Relaxed structures: LiHgBiF6

In LiHgBiF6, every Hg atom was replaced by Zn or Cd. Each began in the structure of LiHgBiF6, and the atoms and the lattice relaxed within its symmetry.

LiHgBiF6 (P3), relaxed in r2SCAN+D3(BJ)+SOC (our DFT code):
{"group": "P3", "cell": {"a": 5.747, "c": 3.791}, "sites": [["Bi", "1b", "1/3", "2/3", 0.3007], ["F", "3d", 0.0882, 0.3752, 0.8113], ["F", "3d", 0.3574, 0.2771, 0.2908], ["Hg", "1c", "2/3", "1/3", 0.7879], ["Li", "1a", 0, 0, 0.0463]]}

LiHgBiF6 (P3), relaxed in SCAN+rVV10 (VASP):
{"group": "P3", "cell": {"a": 5.729, "c": 3.786}, "sites": [["Bi", "1b", "1/3", "2/3", 0.3036], ["F", "3d", 0.0912, 0.3739, 0.811], ["F", "3d", 0.3567, 0.2744, 0.2905], ["Hg", "1c", "2/3", "1/3", 0.7873], ["Li", "1a", 0, 0, 0.0456]]}

LiHgBiF6 (P3), relaxed in optB88-vdW (CP2K):
{"group": "P3", "cell": {"a": 5.864, "c": 3.857}, "sites": [["Bi", "1b", "1/3", "2/3", 0.309], ["F", "3d", 0.0883, 0.3761, 0.8103], ["F", "3d", 0.3547, 0.2742, 0.2921], ["Hg", "1c", "2/3", "1/3", 0.7895], ["Li", "1a", 0, 0, 0.0355]]}

LiZnBiF6 (P3), unstable to distortion according to a learned potential, relaxed in PBEsol (our DFT code):
{"group": "P3", "cell": {"a": 5.533, "c": 3.908}, "sites": [["Bi", "1b", "1/3", "2/3", 0.3224], ["F", "3d", 0.0418, 0.3974, 0.8188], ["F", "3d", 0.335, 0.2577, 0.3225], ["Li", "1a", 0, 0, 0.0479], ["Zn", "1c", "2/3", "1/3", 0.6471]]}

LiZnBiF6 (P3), unstable to distortion according to a learned potential, relaxed in r2SCAN+D3(BJ)+SOC (our DFT code):
{"group": "P3", "cell": {"a": 5.442, "c": 4.003}, "sites": [["Bi", "1b", "1/3", "2/3", 0.2684], ["F", "3d", 0.0399, 0.3874, 0.8324], ["F", "3d", 0.3356, 0.2536, 0.3281], ["Li", "1a", 0, 0, 0.0432], ["Zn", "1c", "2/3", "1/3", 0.6481]]}

LiZnBiF6 (P3), unstable to distortion according to a learned potential, relaxed in SCAN+rVV10 (VASP):
{"group": "P3", "cell": {"a": 5.435, "c": 3.952}, "sites": [["Bi", "1b", "1/3", "2/3", 0.2855], ["F", "3d", 0.0425, 0.3887, 0.8285], ["F", "3d", 0.3358, 0.2518, 0.3249], ["Li", "1a", 0, 0, 0.0422], ["Zn", "1c", "2/3", "1/3", 0.6532]]}

LiZnBiF6 (P3), unstable to distortion according to a learned potential, relaxed in optB88-vdW (CP2K):
{"group": "P3", "cell": {"a": 5.577, "c": 3.999}, "sites": [["Bi", "1b", "1/3", "2/3", 0.302], ["F", "3d", 0.0431, 0.3876, 0.8277], ["F", "3d", 0.3384, 0.2566, 0.3249], ["Li", "1a", 0, 0, 0.0246], ["Zn", "1c", "2/3", "1/3", 0.6569]]}

LiCdBiF6 (P3), relaxed in PBEsol (our DFT code):
{"group": "P3", "cell": {"a": 5.761, "c": 3.721}, "sites": [["Bi", "1b", "1/3", "2/3", 0.3057], ["Cd", "1c", "2/3", "1/3", 0.7883], ["F", "3d", 0.0805, 0.3764, 0.808], ["F", "3d", 0.3664, 0.2823, 0.2902], ["Li", "1a", 0, 0, 0.0525]]}

LiCdBiF6 (P3), relaxed in r2SCAN+D3(BJ)+SOC (our DFT code):
{"group": "P3", "cell": {"a": 5.712, "c": 3.734}, "sites": [["Bi", "1b", "1/3", "2/3", 0.3051], ["Cd", "1c", "2/3", "1/3", 0.7883], ["F", "3d", 0.082, 0.3729, 0.809], ["F", "3d", 0.3663, 0.2795, 0.2912], ["Li", "1a", 0, 0, 0.0472]]}

LiCdBiF6 (P3), relaxed in SCAN+rVV10 (VASP):
{"group": "P3", "cell": {"a": 5.69, "c": 3.73}, "sites": [["Bi", "1b", "1/3", "2/3", 0.3083], ["Cd", "1c", "2/3", "1/3", 0.79], ["F", "3d", 0.0841, 0.3714, 0.8099], ["F", "3d", 0.3657, 0.2772, 0.292], ["Li", "1a", 0, 0, 0.0373]]}

LiCdBiF6 (P3), relaxed in optB88-vdW (CP2K):
{"group": "P3", "cell": {"a": 5.819, "c": 3.802}, "sites": [["Bi", "1b", "1/3", "2/3", 0.3104], ["Cd", "1c", "2/3", "1/3", 0.7889], ["F", "3d", 0.0824, 0.3718, 0.8088], ["F", "3d", 0.3661, 0.2786, 0.2909], ["Li", "1a", 0, 0, 0.0426]]}
